Relaxed surfaces of Ba3Cu2As2F2 (R-3m)

Miller indices refer to the conventional cell with roughly a = 4.3 Å, c = 38.5 Å. A slab's termination, or an adsorbate's site, needn't be the most stable one. Unless it was free, the lattice is the bulk crystal's, which may come from another functional.

A (0001) slab (2 As, 3 Ba, 2 Cu and 2 F atoms), relaxed in r2SCAN:
9
Lattice="4.3401 0 0 -2.17 3.7586 0 0 0 26.9477" pbc="T T F"
F 0 0 8.007
Ba 0 2.506 8.869
Cu 0 0 11.173
As 2.17 1.253 11.171
Ba 0 2.506 13.474
As 0 0 15.776
Cu 2.17 1.253 15.775
Ba 0 2.506 18.079
F 2.17 1.253 18.941

A (10-14) slab (12 As, 18 Ba, 12 Cu and 12 F atoms), relaxed in r2SCAN:
54
Lattice="8.6801 0 0 0 13.829 0 0 0 26.3094" pbc="T T F"
Ba 0 13.716 8.163
Cu 2.19 2.774 8.664
Cu 6.491 2.774 8.653
F 2.177 8.259 8.858
F 6.507 8.257 8.853
As 4.343 3.21 9.329
As 8.679 2.973 9.364
Ba 4.343 9.595 9.499
Ba 0 9.502 9.601
Ba 2.187 5.783 9.71
Ba 6.496 5.782 9.705
As 2.121 12.112 9.967
As 6.561 12.106 9.981
F 0.001 7.009 10.533
F 4.343 7.069 10.507
Cu 4.338 12.561 11.002
Cu 0.003 12.582 11.188
Ba 6.434 1.249 11.441
Ba 2.241 1.264 11.459
Cu 8.677 3.934 11.688
Cu 4.344 3.991 11.685
F 4.349 9.531 12.163
F 8.671 9.51 12.229
As 2.169 4.431 12.794
As 6.513 4.454 12.806
Ba 2.186 10.888 13.063
Ba 6.496 10.867 13.088
Ba 4.355 7.048 13.221
Ba 8.664 7.027 13.247
As 0.002 13.484 13.515
As 4.337 13.462 13.503
F 2.179 8.406 14.081
F 6.501 8.384 14.146
Cu 6.506 0.095 14.625
Cu 2.173 0.153 14.622
Ba 4.416 2.837 14.868
Ba 8.609 2.822 14.85
Cu 2.167 5.333 15.122
Cu 6.513 5.354 15.308
F 6.508 10.846 15.802
F 2.169 10.907 15.777
As 0.049 5.803 16.342
As 4.289 5.809 16.328
Ba 4.354 12.134 16.605
Ba 8.663 12.132 16.6
Ba 2.17 8.413 16.709
Ba 6.507 8.32 16.81
As 2.172 1.113 16.945
As 6.508 0.877 16.981
F 4.343 9.658 17.456
F 8.673 9.656 17.451
Cu 8.66 1.312 17.645
Cu 4.359 1.313 17.656
Ba 2.17 4.199 18.146

A (11-20) slab (10 As, 15 Ba, 10 Cu and 10 F atoms), relaxed in r2SCAN:
45
Lattice="7.5172 0 0 2.5057 12.889 0 0 0 24.4801" pbc="T T F"
Ba 0 0 7.814
As 5.158 2.323 7.897
Ba 7.571 4.644 7.926
Ba 2.452 8.245 7.926
As 4.865 10.566 7.897
F 2.426 5.675 8.053
F 7.597 7.214 8.053
Cu 2.877 2.303 8.351
Cu 7.146 10.586 8.351
Ba 3.804 4.687 10.035
F 6.315 5.529 10.046
F 3.707 7.36 10.046
Ba 6.218 8.202 10.035
Ba 3.759 0 10.086
As 1.214 2.311 10.062
Cu 6.235 2.28 10.074
Cu 3.788 10.609 10.074
As 8.809 10.578 10.062
Ba 0 0 12.24
Cu 2.566 2.306 12.24
As 5.039 2.329 12.24
Ba 7.545 4.619 12.24
F 2.524 5.584 12.24
F 7.499 7.305 12.24
Ba 2.478 8.27 12.24
As 4.984 10.56 12.24
Cu 7.457 10.583 12.24
Ba 3.759 0 14.394
As 1.214 2.311 14.418
Cu 6.235 2.28 14.406
Ba 3.804 4.687 14.445
F 6.315 5.529 14.434
F 3.707 7.36 14.434
Ba 6.218 8.202 14.445
Cu 3.788 10.609 14.406
As 8.809 10.578 14.418
Cu 2.877 2.303 16.129
Cu 7.146 10.586 16.129
F 2.426 5.675 16.427
F 7.597 7.214 16.427
As 5.158 2.323 16.583
Ba 7.571 4.644 16.554
Ba 2.452 8.245 16.554
As 4.865 10.566 16.583
Ba 0 0 16.666

A (01-15) slab (8 As, 12 Ba, 8 Cu and 8 F atoms), relaxed in r2SCAN:
36
Lattice="4.3401 0 0 2.17 14.3307 0 0 0 28.6665" pbc="T T F"
Ba 4.34 4.005 8.016
Cu 2.17 1.202 8.392
As 4.34 0.948 9.138
Ba 4.34 12.402 9.082
F 2.17 4.272 9.277
F 4.34 6.111 9.284
As 2.17 10.15 9.591
Ba 2.17 6.965 10.485
Cu 4.34 9.545 10.577
Ba 2.17 2.516 11.384
Cu 2.17 14.117 11.37
F 2.17 4.941 12.412
As 4.34 13.686 12.459
Ba 2.17 11.017 12.686
F 4.34 2.829 12.844
As 4.34 8.356 12.782
Cu 2.17 7.845 13.898
Ba 4.34 5.281 13.972
Ba 4.34 0.835 14.694
Cu 4.34 12.601 14.768
F 4.34 3.287 15.822
As 2.17 12.091 15.885
Ba 4.34 9.429 15.98
As 2.17 6.76 16.207
F 2.17 1.175 16.254
Ba 2.17 3.6 17.282
Cu 4.34 6.329 17.297
Cu 2.17 10.902 18.089
Ba 4.34 13.482 18.182
As 4.34 10.297 19.076
F 4.34 0.005 19.382
F 2.17 1.844 19.39
As 4.34 5.168 19.528
Ba 2.17 8.045 19.584
Cu 2.17 4.913 20.275
Ba 4.34 2.111 20.651

A (1 1 -2 12) slab (12 As, 18 Ba, 12 Cu and 12 F atoms), relaxed in r2SCAN:
54
Lattice="7.5172 0 0 2.5057 15.5393 0 0 0 26.8419" pbc="T T F"
Ba 7.751 3.685 8.003
F 2.576 4.492 8.369
As 1.255 0.756 8.504
Cu 6.5 0.443 8.869
Ba 2.446 13.114 8.942
F 7.753 5.686 9.498
As 8.78 10.146 9.509
Ba 3.746 2.553 9.705
Ba 2.487 6.83 9.845
Cu 3.503 9.8 9.908
F 6.253 3.361 10.094
Cu 4.946 14.967 10.202
As 7.418 14.982 10.255
Ba 6.246 11.867 10.681
F 3.774 4.835 11.132
As 5.104 8.743 11.213
Cu 7.591 8.805 11.164
Ba 7.545 1.399 11.611
Ba 6.286 5.675 11.63
F 2.557 2.218 12.02
As 3.717 13.774 12.011
Cu 8.741 13.789 12.034
Ba 2.442 10.722 12.66
F 7.538 3.674 12.951
As 1.31 7.511 12.982
Cu 3.784 7.596 13.008
Ba 3.722 0.161 13.34
Ba 2.543 4.469 13.502
Cu 4.986 12.574 13.834
F 6.244 0.956 13.891
As 7.46 12.658 13.86
Ba 6.329 9.448 14.182
F 3.707 2.412 14.822
As 5.053 6.395 14.831
Cu 7.546 6.381 14.808
Ba 6.236 3.231 15.231
Ba 2.484 14.495 15.212
As 3.666 11.426 15.629
Cu 8.697 11.364 15.678
F 4.996 15.335 15.709
Ba 2.524 8.302 16.161
As 1.352 5.187 16.587
Cu 3.824 5.202 16.64
F 7.528 1.269 16.748
Cu 5.267 10.369 16.933
Ba 6.283 13.339 16.997
Ba 2.519 2.077 17.136
As 7.507 10.023 17.333
F 8.535 14.483 17.343
Ba 6.324 7.056 17.9
Cu 7.282 4.187 17.973
As 5.01 3.874 18.338
F 3.688 0.138 18.473
Ba 6.03 0.945 18.839

A (10-17) slab (8 As, 12 Ba, 8 Cu and 8 F atoms), relaxed in r2SCAN:
36
Lattice="4.3401 0 0 -2.17 15.5898 0 0 0 27.1378" pbc="T T F"
F 0 6.137 7.959
Ba 2.17 7.651 8.288
As 0 10.125 8.314
Cu 0 0.726 9.021
Ba 0 13.249 8.966
Cu 2.17 10.84 9.175
Ba 0 3.967 9.303
As 2.17 1.174 9.618
F 2.17 5.314 9.856
F 2.17 8.112 10.983
As 2.17 12.352 11.289
Ba 0 9.621 11.504
Cu 2.17 2.599 11.678
Ba 2.17 15.539 12.121
Cu 0 13.023 12.32
Ba 2.17 5.945 12.476
As 0 3.317 12.655
F 0 7.376 13.009
F 0 10.328 14.129
As 0 14.387 14.482
Ba 2.17 11.759 14.661
Cu 0 4.681 14.818
Ba 2.17 2.165 15.017
Cu 2.17 15.105 15.46
Ba 0 8.083 15.633
As 2.17 5.352 15.849
F 2.17 9.592 16.155
F 2.17 12.39 17.281
As 0 0.94 17.52
Ba 0 13.737 17.834
Cu 2.17 6.864 17.963
Cu 2.17 1.388 18.117
Ba 0 4.455 18.171
As 0 7.579 18.824
Ba 2.17 10.053 18.85
F 0 11.567 19.179

A (01-18) slab (8 As, 12 Ba, 8 Cu and 8 F atoms), relaxed in r2SCAN:
36
Lattice="4.3401 0 0 0 16.3275 0 0 0 27.5884" pbc="T T F"
F 0 2.854 8.512
Cu 0 14.709 9.043
As 2.17 9.104 9.109
Ba 0 11.489 9.089
Ba 2.17 1.577 9.213
Ba 2.17 5.9 9.618
As 2.17 14.348 9.679
Cu 0 8.323 9.932
F 0 1.291 10.885
F 2.17 3.511 10.917
Cu 2.17 12.709 11.615
As 0 6.686 11.898
Ba 0 15.368 12.187
Ba 2.17 9.398 12.327
Ba 0 3.416 12.493
As 0 12.011 12.6
Cu 2.17 5.972 12.95
F 2.17 15.371 13.706
F 0 1.133 13.883
Cu 0 10.532 14.638
As 2.17 4.493 14.989
Ba 2.17 13.088 15.095
Ba 0 7.106 15.262
Ba 2.17 1.136 15.401
As 2.17 9.818 15.691
Cu 0 3.795 15.973
F 0 12.992 16.671
F 2.17 15.213 16.703
Cu 2.17 8.181 17.657
As 0 2.156 17.909
Ba 0 10.604 17.971
Ba 0 14.927 18.375
Cu 2.17 1.795 18.546
Ba 2.17 5.015 18.499
As 0 7.4 18.479
F 2.17 13.65 19.076
